Relaxed structures from a DFT study of SiH3 adsorbed on Mo(110) precovered with 2.9 (CH3)3CN per nm²

They can include metastable forms and reference structures, such as a clean host or a free molecule. Learned potentials proposed many of the starting structures, and made any amorphous part.

A slab (C20H48Mo100N5Si), relaxed in rev-vdW-DF2 with the first 50 atoms held:
174
Lattice="13.6343 0 0 -4.5448 12.8545 0 0 0 25" pbc="T T F"
Mo 0 0 6
Mo 2.727 0 6
Mo 5.454 0 6
Mo 8.181 0 6
Mo 10.907 0 6
Mo -0.909 2.571 6
Mo 1.818 2.571 6
Mo 4.545 2.571 6
Mo 7.272 2.571 6
Mo 9.998 2.571 6
Mo -1.818 5.142 6
Mo 0.909 5.142 6
Mo 3.636 5.142 6
Mo 6.363 5.142 6
Mo 9.089 5.142 6
Mo -2.727 7.713 6
Mo 0 7.713 6
Mo 2.727 7.713 6
Mo 5.454 7.713 6
Mo 8.181 7.713 6
Mo -3.636 10.284 6
Mo -0.909 10.284 6
Mo 1.818 10.284 6
Mo 4.545 10.284 6
Mo 7.272 10.284 6
Mo 0.909 1.286 8.226
Mo 3.636 1.286 8.226
Mo 6.363 1.286 8.226
Mo 9.089 1.286 8.226
Mo 11.816 1.286 8.226
Mo 0 3.856 8.226
Mo 2.727 3.856 8.226
Mo 5.454 3.856 8.226
Mo 8.181 3.856 8.226
Mo 10.907 3.856 8.226
Mo -0.909 6.427 8.226
Mo 1.818 6.427 8.226
Mo 4.545 6.427 8.226
Mo 7.272 6.427 8.226
Mo 9.999 6.427 8.226
Mo -1.818 8.998 8.226
Mo 0.909 8.998 8.226
Mo 3.636 8.998 8.226
Mo 6.363 8.998 8.226
Mo 9.089 8.998 8.226
Mo -2.727 11.569 8.226
Mo 0 11.569 8.226
Mo 2.727 11.569 8.226
Mo 5.454 11.569 8.226
Mo 8.181 11.569 8.226
Mo 8.172 0.011 10.436
Mo 1.805 2.555 10.381
Mo 9.97 2.567 10.445
Mo 11.798 5.142 10.422
Mo 0.021 7.699 10.41
Mo 5.483 7.73 10.439
Mo -3.633 10.31 10.431
Mo 7.285 10.266 10.439
Mo 2.726 0.011 10.457
Mo -0.902 2.562 10.467
Mo 4.534 2.561 10.486
Mo 7.254 2.582 10.493
Mo 0.91 5.133 10.466
Mo 3.641 5.142 10.45
Mo 6.341 5.135 10.46
Mo 9.078 5.163 10.472
Mo -2.721 7.715 10.465
Mo 2.742 7.703 10.482
Mo 8.2 7.703 10.477
Mo -0.907 10.277 10.46
Mo 1.814 10.284 10.483
Mo 4.545 10.3 10.467
Mo 0.904 12.845 10.453
Mo 6.38 12.843 10.451
Mo 9.083 12.844 10.458
Mo 9.113 1.224 12.625
Mo 0.912 1.296 12.631
Mo 3.652 1.277 12.598
Mo 11.81 1.273 12.636
Mo -0.003 3.83 12.605
Mo 2.634 3.754 12.607
Mo 10.904 3.846 12.619
Mo 1.897 6.408 12.637
Mo -0.876 6.469 12.595
Mo -1.829 9.008 12.55
Mo 0.944 8.984 12.618
Mo 3.721 8.96 12.613
Mo 9.105 9.009 12.632
Mo 6.332 9.055 12.601
Mo -2.674 11.522 12.585
Mo -0.026 11.602 12.637
Mo 5.44 11.57 12.573
Mo 6.366 1.321 12.664
Mo 8.09 3.87 12.667
Mo 5.327 3.964 12.667
Mo 7.288 6.421 12.687
Mo 4.594 6.511 12.658
Mo 2.711 11.566 12.676
Mo 8.207 11.558 12.661
Mo 10.007 6.392 12.753
H 10.545 2.213 13.711
N 13.222 0.343 13.943
N 7.837 2.182 13.948
N 3.55 5.139 13.875
N 1.299 10.599 13.936
N 8.604 7.465 13.981
H -0.68 6.437 14.423
Si 11.754 5.23 14.478
H 7.106 9.431 15.023
H 2.111 6.938 15.212
H 0.488 8.324 15.223
H 1.184 5.399 15.318
H 9.713 9.574 15.333
C 13.35 0.327 15.432
C 7.906 2.129 15.442
C 3.354 5.16 15.372
C 8.469 7.776 15.44
H 6.3 7.881 15.416
H -0.814 9.534 15.371
C 1.189 10.401 15.416
H -3.161 11.775 15.357
H 3.125 12.821 15.438
H 1.882 0.63 15.479
H 2.315 3.254 15.456
H 8.79 4.106 15.505
H 2.923 9.092 15.508
H 9.349 0.509 15.576
H 5.76 1.809 15.618
H 0.134 2.465 15.554
H 12.052 2.051 15.743
H 9.964 2.798 15.72
H 4.071 3.115 15.684
H 6.267 3.514 15.67
H 5.488 5.427 15.747
C 2.072 5.937 15.684
H 4.542 6.934 15.711
H 10.604 8.084 15.737
C 7.152 8.527 15.665
C 0.197 9.265 15.719
H 8.018 11.172 15.666
H -0.373 11.889 15.67
H 6.772 12.445 15.699
H 3.315 10.803 15.782
C -3.409 12.749 15.821
C 8.317 0.726 15.893
C 3.197 3.736 15.913
H 7.644 5.824 15.904
C 9.66 8.629 15.9
H 1.264 12.545 15.865
C -0.56 1.728 15.99
C 6.532 2.496 15.999
C 8.944 3.124 15.964
H -1.777 5.118 15.98
C 4.529 5.88 16.033
C 2.566 10.024 15.982
C 7.795 12.19 16.016
C 0.634 11.674 16.067
H 9.406 5.962 16.172
C 8.445 6.488 16.259
H 7.046 8.862 16.71
H 1.956 6.093 16.77
H 0.151 9.076 16.804
H -3.319 12.637 16.914
H 8.259 0.637 16.991
H 3.051 3.758 17.005
H 9.569 8.87 16.972
H -0.441 1.735 17.085
H 6.522 2.47 17.1
H 8.861 3.226 17.058
H 4.436 5.854 17.131
H 2.51 9.858 17.07
H 7.836 12.194 17.117
H 0.556 11.54 17.159
H 8.267 6.714 17.323

A slab (C20H48Mo100N5Si), relaxed in rev-vdW-DF2 with the first 50 atoms held:
174
Lattice="13.6343 0 0 -4.5448 12.8545 0 0 0 25" pbc="T T F"
Mo 0 0 6
Mo 2.727 0 6
Mo 5.454 0 6
Mo 8.181 0 6
Mo 10.907 0 6
Mo -0.909 2.571 6
Mo 1.818 2.571 6
Mo 4.545 2.571 6
Mo 7.272 2.571 6
Mo 9.998 2.571 6
Mo -1.818 5.142 6
Mo 0.909 5.142 6
Mo 3.636 5.142 6
Mo 6.363 5.142 6
Mo 9.089 5.142 6
Mo -2.727 7.713 6
Mo 0 7.713 6
Mo 2.727 7.713 6
Mo 5.454 7.713 6
Mo 8.181 7.713 6
Mo -3.636 10.284 6
Mo -0.909 10.284 6
Mo 1.818 10.284 6
Mo 4.545 10.284 6
Mo 7.272 10.284 6
Mo 0.909 1.286 8.226
Mo 3.636 1.286 8.226
Mo 6.363 1.286 8.226
Mo 9.089 1.286 8.226
Mo 11.816 1.286 8.226
Mo 0 3.856 8.226
Mo 2.727 3.856 8.226
Mo 5.454 3.856 8.226
Mo 8.181 3.856 8.226
Mo 10.907 3.856 8.226
Mo -0.909 6.427 8.226
Mo 1.818 6.427 8.226
Mo 4.545 6.427 8.226
Mo 7.272 6.427 8.226
Mo 9.999 6.427 8.226
Mo -1.818 8.998 8.226
Mo 0.909 8.998 8.226
Mo 3.636 8.998 8.226
Mo 6.363 8.998 8.226
Mo 9.089 8.998 8.226
Mo -2.727 11.569 8.226
Mo 0 11.569 8.226
Mo 2.727 11.569 8.226
Mo 5.454 11.569 8.226
Mo 8.181 11.569 8.226
Mo 8.172 0.01 10.437
Mo 1.805 2.556 10.381
Mo 9.97 2.567 10.445
Mo 11.798 5.141 10.421
Mo 0.021 7.699 10.41
Mo 5.483 7.73 10.439
Mo -3.633 10.31 10.432
Mo 7.285 10.266 10.44
Mo 2.725 0.012 10.457
Mo -0.902 2.562 10.466
Mo 4.534 2.561 10.486
Mo 7.254 2.582 10.493
Mo 0.91 5.133 10.466
Mo 3.641 5.142 10.45
Mo 6.341 5.135 10.46
Mo 9.078 5.163 10.472
Mo -2.721 7.715 10.465
Mo 2.742 7.703 10.482
Mo 8.2 7.703 10.477
Mo -0.907 10.277 10.46
Mo 1.813 10.284 10.485
Mo 4.545 10.3 10.467
Mo 0.904 12.845 10.453
Mo 6.38 12.843 10.451
Mo 9.082 12.844 10.458
Mo 9.113 1.224 12.625
Mo 0.912 1.296 12.63
Mo 3.651 1.278 12.598
Mo 11.81 1.272 12.636
Mo -0.004 3.831 12.606
Mo 2.634 3.754 12.607
Mo 10.903 3.846 12.618
Mo 1.898 6.408 12.636
Mo -0.876 6.47 12.594
Mo -1.83 9.008 12.55
Mo 0.944 8.985 12.619
Mo 3.721 8.961 12.613
Mo 9.105 9.007 12.633
Mo 6.332 9.054 12.601
Mo -2.675 11.522 12.585
Mo -0.028 11.604 12.635
Mo 5.439 11.57 12.574
Mo 6.366 1.322 12.664
Mo 8.089 3.869 12.667
Mo 5.326 3.965 12.667
Mo 7.289 6.42 12.687
Mo 4.595 6.512 12.658
Mo 2.71 11.565 12.679
Mo 8.206 11.557 12.66
Mo 10.008 6.39 12.75
H 10.544 2.211 13.71
N 13.222 0.342 13.942
N 7.839 2.183 13.949
N 3.548 5.141 13.874
N 1.291 10.603 13.938
N 8.608 7.46 13.98
H -0.691 6.452 14.423
Si 11.765 5.223 14.476
H 7.116 9.423 15.039
H 2.084 6.931 15.191
H 0.48 8.327 15.221
H 1.176 5.382 15.311
C 13.352 0.327 15.431
C 7.909 2.127 15.443
C 3.348 5.17 15.37
C 8.473 7.761 15.442
H 6.304 7.873 15.414
H -0.831 9.528 15.354
H 9.716 9.559 15.352
C 1.167 10.407 15.417
H -3.181 11.75 15.351
H 3.072 12.827 15.428
H 1.888 0.598 15.478
H 0.17 2.459 15.545
H 2.336 3.25 15.46
H 8.847 4.08 15.511
H 2.903 9.102 15.533
H 9.309 0.469 15.574
H 5.759 1.847 15.623
H 12.082 2.072 15.744
H 9.983 2.739 15.727
H 4.091 3.139 15.703
H 6.296 3.544 15.667
C 2.057 5.934 15.672
H 4.518 6.959 15.698
H 10.609 8.066 15.737
C 7.158 8.513 15.672
C 0.179 9.267 15.712
H 7.986 11.186 15.673
H -0.408 11.882 15.655
H 6.763 12.48 15.701
H 5.478 5.46 15.754
H 3.289 10.815 15.801
C -3.413 12.727 15.818
C 8.283 0.712 15.89
C 3.207 3.748 15.92
H 7.652 5.801 15.882
C 9.665 8.608 15.908
H 1.22 12.555 15.865
C -0.534 1.734 15.987
C 6.543 2.523 16
C 8.972 3.092 15.969
H -1.768 5.114 15.978
C 4.513 5.908 16.03
C 2.539 10.037 15.998
C 7.781 12.209 16.019
C 0.597 11.677 16.061
H 9.41 5.944 16.164
C 8.447 6.465 16.249
H 7.051 8.837 16.72
H 1.938 6.101 16.756
H 0.123 9.078 16.797
H -3.324 12.611 16.911
H 8.219 0.619 16.987
H 3.052 3.777 17.011
H 9.576 8.838 16.983
H -0.409 1.742 17.081
H 6.534 2.501 17.102
H 8.889 3.195 17.063
H 4.414 5.892 17.127
H 2.474 9.877 17.086
H 7.823 12.217 17.12
H 0.509 11.543 17.152
H 8.261 6.681 17.314

A slab (C20H48Mo100N5Si), relaxed in rev-vdW-DF2 with the first 50 atoms held:
174
Lattice="13.6343 0 0 -4.5448 12.8545 0 0 0 25" pbc="T T F"
Mo 0 0 6
Mo 2.727 0 6
Mo 5.454 0 6
Mo 8.181 0 6
Mo 10.907 0 6
Mo -0.909 2.571 6
Mo 1.818 2.571 6
Mo 4.545 2.571 6
Mo 7.272 2.571 6
Mo 9.998 2.571 6
Mo -1.818 5.142 6
Mo 0.909 5.142 6
Mo 3.636 5.142 6
Mo 6.363 5.142 6
Mo 9.089 5.142 6
Mo -2.727 7.713 6
Mo 0 7.713 6
Mo 2.727 7.713 6
Mo 5.454 7.713 6
Mo 8.181 7.713 6
Mo -3.636 10.284 6
Mo -0.909 10.284 6
Mo 1.818 10.284 6
Mo 4.545 10.284 6
Mo 7.272 10.284 6
Mo 0.909 1.286 8.226
Mo 3.636 1.286 8.226
Mo 6.363 1.286 8.226
Mo 9.089 1.286 8.226
Mo 11.816 1.286 8.226
Mo 0 3.856 8.226
Mo 2.727 3.856 8.226
Mo 5.454 3.856 8.226
Mo 8.181 3.856 8.226
Mo 10.907 3.856 8.226
Mo -0.909 6.427 8.226
Mo 1.818 6.427 8.226
Mo 4.545 6.427 8.226
Mo 7.272 6.427 8.226
Mo 9.999 6.427 8.226
Mo -1.818 8.998 8.226
Mo 0.909 8.998 8.226
Mo 3.636 8.998 8.226
Mo 6.363 8.998 8.226
Mo 9.089 8.998 8.226
Mo -2.727 11.569 8.226
Mo 0 11.569 8.226
Mo 2.727 11.569 8.226
Mo 5.454 11.569 8.226
Mo 8.181 11.569 8.226
Mo 1.825 2.565 10.387
Mo 9.98 2.568 10.449
Mo 6.352 5.125 10.444
Mo 11.787 5.158 10.433
Mo 0.006 7.706 10.403
Mo 5.486 7.711 10.442
Mo -3.622 10.319 10.425
Mo 7.285 10.255 10.443
Mo 2.728 0.016 10.455
Mo 8.188 0.004 10.453
Mo 13.623 0.002 10.464
Mo 4.539 2.55 10.471
Mo -0.911 2.577 10.476
Mo 7.27 2.567 10.483
Mo 0.905 5.134 10.473
Mo 3.639 5.145 10.468
Mo 9.084 5.16 10.459
Mo -2.726 7.723 10.471
Mo 2.735 7.702 10.48
Mo 8.19 7.713 10.455
Mo -0.905 10.276 10.464
Mo 1.813 10.28 10.482
Mo 4.554 10.287 10.475
Mo 0.909 12.837 10.455
Mo 6.381 12.843 10.463
Mo 9.124 1.212 12.604
Mo 0.937 1.314 12.63
Mo 3.645 1.292 12.602
Mo 11.799 1.301 12.647
Mo 0.049 3.831 12.562
Mo 2.695 3.817 12.637
Mo 5.436 3.87 12.581
Mo 10.902 3.861 12.637
Mo -0.904 6.457 12.623
Mo 1.803 6.451 12.641
Mo 3.74 8.928 12.572
Mo -1.837 9.007 12.57
Mo 0.921 8.99 12.637
Mo 6.413 8.967 12.631
Mo 9.134 9.075 12.627
Mo -2.66 11.535 12.582
Mo 5.449 11.54 12.568
Mo -0.025 11.609 12.648
Mo 6.37 1.267 12.663
Mo 8.152 3.833 12.676
Mo 4.538 6.414 12.679
Mo 7.232 6.364 12.661
Mo 9.913 6.458 12.717
Mo 2.717 11.517 12.687
Mo 8.211 11.589 12.651
N 13.22 0.368 13.938
N 7.817 2.183 13.934
N 3.15 5.406 13.943
N 8.046 7.852 13.913
N 1.283 10.6 13.955
H 11.197 3.669 14.432
H -0.655 6.273 14.428
Si 11.469 5.412 14.509
H 6.741 9.822 15.184
H 1.471 8.226 15.254
H -0.238 8.734 15.336
H 9.405 9.723 15.337
H -3.221 11.717 15.317
H 9.048 0.26 15.395
H 6.472 0.446 15.407
C 13.386 0.373 15.425
H 1.935 0.535 15.441
C 7.857 2.093 15.427
H 4.95 4.058 15.389
C 3.178 5.302 15.436
C 8.001 8.047 15.405
C 1.2 10.383 15.435
H 10.002 1.765 15.514
H 0.34 2.465 15.473
H 3.429 3.13 15.495
H 1.217 4.367 15.543
H 5.841 8.318 15.481
H -0.866 11.003 15.643
H 5.692 2.016 15.684
H 12.235 2.203 15.748
H 8.895 3.974 15.679
H 7.118 4.102 15.723
H 1.177 6.131 15.738
H 7.046 6.137 15.733
H 4.946 6.52 15.685
H 3.432 7.456 15.691
H 10.158 8.15 15.69
C 0.773 8.939 15.726
C 6.752 8.871 15.744
H 3.309 9.896 15.653
H 6.772 12.621 15.736
C 9.078 1.267 15.846
C 3.943 4.04 15.844
H 7.947 11.286 15.767
H 0.274 12.356 15.767
C -3.398 12.702 15.79
C 6.581 1.413 15.916
H 8.819 6.108 15.896
C 9.268 8.771 15.877
H 2.959 11.621 15.865
C -0.396 1.803 15.958
C 7.973 3.485 16.029
C 1.748 5.225 15.982
H 11.546 5.352 16.01
C 3.899 6.517 16.023
C 0.121 11.303 16.029
C 7.916 6.698 16.102
C 2.579 10.612 16.068
C 7.78 12.329 16.062
H 0.77 8.746 16.812
H 6.714 9.112 16.82
H 9.113 1.158 16.943
H 4.061 3.988 16.939
H -3.299 12.576 16.881
H 6.614 1.232 17.003
H -0.228 1.828 17.046
H 9.206 8.989 16.956
H 7.996 3.438 17.13
H 1.764 5.106 17.078
H 3.89 6.485 17.124
H 0.106 11.21 17.127
H 7.816 6.826 17.193
H 2.533 10.47 17.16
H 7.83 12.388 17.161
